Relaxed structures from a DFT study of Ta on Co's site in Co (P63/mmc)

They can include metastable forms and reference structures, such as a clean host or a free molecule. Learned potentials proposed many of the starting structures, and made any amorphous part.

A periodic cell (Co95Ta, net moment 157.4 μB), relaxed in RPBE:
96
Lattice="10.0649 0 0 -5.0325 8.7165 0 0 0 12.2159" pbc="T T T"
Co 2.58 1.449 1.013
Co 7.492 1.449 1.013
Ta 0.003 1.454 1.013
Co 5.036 1.45 1.013
Co 3.783 3.636 1.013
Co 6.289 3.636 1.013
Co -1.28 3.688 1.013
Co 1.287 3.688 1.013
Co -2.509 5.814 1.013
Co 0.004 5.824 1.013
Co 2.517 5.814 1.013
Co 5.036 5.807 1.013
Co -3.736 7.942 1.013
Co 3.744 7.942 1.013
Co -1.245 7.986 1.013
Co 1.252 7.986 1.013
Co 2.506 2.899 3.033
Co 5.036 2.905 3.049
Co 7.566 2.899 3.033
Co 3.776 5.087 3.049
Co 6.296 5.087 3.049
Co 5.036 7.281 3.033
Co 1.297 0.707 3.112
Co 3.786 0.725 3.055
Co 6.286 0.725 3.055
Co 8.775 0.707 3.112
Co 0.004 2.948 3.112
Co -1.256 5.094 3.055
Co 1.264 5.094 3.055
Co -2.506 7.259 3.055
Co 0.004 7.265 3.056
Co 2.514 7.259 3.055
Co 0.004 1.454 5.08
Co 2.528 1.46 5.102
Co 5.036 1.456 5.09
Co 7.544 1.46 5.101
Co -1.264 3.637 5.101
Co 1.271 3.637 5.101
Co 3.779 3.634 5.077
Co 6.293 3.634 5.077
Co -2.515 5.811 5.089
Co 0.004 5.811 5.089
Co 2.522 5.811 5.089
Co 5.036 5.811 5.077
Co -3.771 7.981 5.101
Co -1.256 7.992 5.089
Co 1.263 7.992 5.089
Co 3.779 7.981 5.101
Co 1.264 0.726 7.121
Co 3.781 0.724 7.12
Co 6.291 0.724 7.12
Co 8.808 0.726 7.121
Co 0.004 2.91 7.121
Co 2.524 2.909 7.12
Co 5.036 2.908 7.12
Co 7.548 2.909 7.121
Co -1.253 5.09 7.121
Co 1.26 5.09 7.12
Co 3.78 5.085 7.12
Co 6.293 5.085 7.121
Co -2.508 7.264 7.121
Co 0.004 7.265 7.12
Co 2.515 7.264 7.121
Co 5.036 7.261 7.121
Co 2.528 1.46 9.141
Co 7.544 1.46 9.141
Co -1.264 3.638 9.14
Co 1.271 3.638 9.141
Co -3.772 7.981 9.141
Co 3.779 7.981 9.141
Co 0.004 1.454 9.162
Co 5.036 1.456 9.152
Co 3.779 3.634 9.165
Co 6.293 3.634 9.165
Co -2.515 5.811 9.152
Co 0.004 5.811 9.153
Co 2.522 5.811 9.152
Co 5.036 5.811 9.165
Co -1.256 7.992 9.153
Co 1.263 7.992 9.153
Co 1.297 0.708 11.129
Co 8.776 0.708 11.13
Co 0.003 2.947 11.129
Co 3.786 0.725 11.186
Co 6.286 0.725 11.186
Co 2.506 2.899 11.208
Co 5.036 2.905 11.192
Co 7.566 2.899 11.208
Co -1.256 5.094 11.186
Co 1.264 5.094 11.186
Co 3.776 5.087 11.192
Co 6.296 5.087 11.192
Co -2.506 7.259 11.186
Co 0.004 7.265 11.185
Co 2.514 7.26 11.186
Co 5.036 7.282 11.209

A periodic cell (Co95Ta, net moment 152.7 μB), relaxed in RPBE:
96
Lattice="10.0649 0 0 -5.0325 8.7165 0 0 0 12.2159" pbc="T T T"
Co 2.576 1.448 1.018
Co 5.032 1.449 1.018
Co 7.489 1.448 1.018
Ta 0 1.453 1.018
Co 3.779 3.635 1.018
Co 6.286 3.635 1.018
Co -1.284 3.686 1.018
Co 1.284 3.686 1.018
Co -2.513 5.813 1.018
Co 0 5.821 1.018
Co 2.513 5.813 1.018
Co 5.032 5.805 1.018
Co -3.741 7.941 1.018
Co 3.741 7.941 1.018
Co -1.249 7.985 1.018
Co 1.249 7.985 1.018
Co 2.502 2.897 3.039
Co 7.563 2.897 3.039
Co 5.032 7.28 3.039
Co 1.293 0.706 3.118
Co 3.782 0.724 3.06
Co 6.283 0.724 3.06
Co 8.771 0.706 3.118
Co 0 2.946 3.118
Co 5.032 2.904 3.055
Co -1.26 5.092 3.06
Co 1.26 5.092 3.06
Co 3.773 5.086 3.055
Co 6.292 5.086 3.055
Co -2.511 7.258 3.06
Co 0 7.264 3.061
Co 2.511 7.258 3.06
Co 0 1.453 5.085
Co 2.525 1.458 5.107
Co 5.032 1.455 5.095
Co 7.54 1.458 5.107
Co -1.267 3.636 5.107
Co 1.267 3.636 5.107
Co 3.776 3.633 5.082
Co 6.289 3.633 5.082
Co -2.518 5.81 5.095
Co 0 5.81 5.094
Co 2.518 5.81 5.095
Co 5.032 5.809 5.082
Co -3.775 7.98 5.107
Co -1.259 7.991 5.094
Co 1.259 7.991 5.094
Co 3.775 7.98 5.107
Co 1.26 0.725 7.126
Co 3.777 0.723 7.126
Co 6.288 0.723 7.126
Co 8.805 0.725 7.126
Co 0 2.908 7.126
Co 2.52 2.907 7.126
Co 5.032 2.907 7.126
Co 7.545 2.907 7.126
Co -1.256 5.089 7.126
Co 1.256 5.089 7.126
Co 3.776 5.084 7.126
Co 6.289 5.084 7.126
Co -2.512 7.263 7.126
Co 0 7.264 7.126
Co 2.512 7.263 7.126
Co 5.032 7.26 7.126
Co 2.525 1.458 9.145
Co 7.54 1.458 9.145
Co -1.267 3.636 9.145
Co 1.267 3.636 9.145
Co -3.775 7.98 9.145
Co 3.775 7.98 9.145
Co 0 1.453 9.167
Co 5.032 1.455 9.157
Co 3.776 3.633 9.17
Co 6.289 3.633 9.17
Co -2.518 5.81 9.157
Co 0 5.81 9.158
Co 2.518 5.81 9.157
Co 5.032 5.809 9.17
Co -1.259 7.991 9.158
Co 1.259 7.991 9.158
Co 1.293 0.706 11.134
Co 8.771 0.706 11.134
Co 0 2.946 11.134
Co 3.782 0.724 11.191
Co 6.283 0.724 11.191
Co 2.502 2.897 11.213
Co 5.032 2.904 11.197
Co 7.563 2.897 11.213
Co -1.26 5.092 11.191
Co 1.26 5.092 11.191
Co 3.773 5.086 11.197
Co 6.292 5.086 11.197
Co -2.511 7.258 11.191
Co 0 7.264 11.19
Co 2.511 7.258 11.191
Co 5.032 7.28 11.213

A periodic cell (Co95Ta, net moment 145.7 μB), relaxed in PBEsol:
96
Lattice="9.825 0 0 -4.9125 8.5087 0 0 0 11.9028" pbc="T T T"
Ta 0 1.418 0.992
Co 2.516 1.415 0.992
Co 4.912 1.413 0.992
Co 7.309 1.415 0.992
Co 3.689 3.548 0.992
Co 6.136 3.548 0.992
Co -1.255 3.598 0.992
Co 1.255 3.598 0.992
Co -2.452 5.675 0.992
Co 0 5.68 0.992
Co 2.452 5.675 0.992
Co 4.912 5.668 0.992
Co -3.652 7.75 0.992
Co 3.652 7.75 0.992
Co -1.221 7.796 0.992
Co 1.221 7.796 0.992
Co 1.264 0.688 3.037
Co 3.692 0.708 2.983
Co 6.133 0.708 2.983
Co 8.561 0.688 3.037
Co 2.444 2.829 2.964
Co 4.912 2.835 2.976
Co 7.381 2.829 2.964
Co 0 2.878 3.037
Co -1.231 4.971 2.983
Co 1.231 4.971 2.983
Co 3.683 4.964 2.976
Co 6.142 4.964 2.976
Co -2.451 7.085 2.983
Co 0 7.091 2.981
Co 2.451 7.085 2.983
Co 4.912 7.105 2.964
Co 0 1.418 4.956
Co 2.465 1.423 4.976
Co 4.912 1.421 4.964
Co 7.36 1.423 4.976
Co 3.685 3.546 4.953
Co 6.14 3.546 4.953
Co -1.237 3.55 4.976
Co 1.237 3.55 4.976
Co -2.459 5.671 4.964
Co 0 5.672 4.963
Co 2.459 5.671 4.964
Co 4.912 5.671 4.953
Co -3.684 7.79 4.976
Co -1.229 7.8 4.963
Co 1.229 7.8 4.963
Co 3.684 7.79 4.976
Co 1.229 0.708 6.943
Co 3.687 0.706 6.943
Co 6.138 0.706 6.943
Co 8.596 0.708 6.943
Co 0 2.838 6.943
Co 2.46 2.838 6.943
Co 4.912 2.839 6.943
Co 7.365 2.838 6.943
Co -1.227 4.967 6.943
Co 1.227 4.967 6.943
Co 3.686 4.962 6.943
Co 6.139 4.962 6.943
Co -2.452 7.09 6.943
Co 0 7.091 6.943
Co 2.452 7.09 6.943
Co 4.912 7.087 6.943
Co 0 1.418 8.93
Co 2.465 1.423 8.911
Co 4.912 1.421 8.923
Co 7.36 1.423 8.911
Co 3.685 3.546 8.934
Co 6.14 3.546 8.934
Co -1.237 3.55 8.911
Co 1.237 3.55 8.911
Co -2.459 5.671 8.923
Co 0 5.672 8.923
Co 2.459 5.671 8.923
Co 4.912 5.671 8.934
Co -3.684 7.79 8.911
Co -1.229 7.8 8.923
Co 1.229 7.8 8.923
Co 3.684 7.79 8.911
Co 1.264 0.688 10.85
Co 8.561 0.688 10.85
Co 0 2.878 10.85
Co 3.692 0.708 10.904
Co 6.133 0.708 10.904
Co 2.444 2.829 10.922
Co 4.912 2.835 10.91
Co 7.381 2.829 10.922
Co -1.231 4.971 10.904
Co 1.231 4.971 10.904
Co 3.683 4.964 10.91
Co 6.142 4.964 10.91
Co -2.451 7.085 10.904
Co 0 7.091 10.906
Co 2.451 7.085 10.904
Co 4.912 7.105 10.922
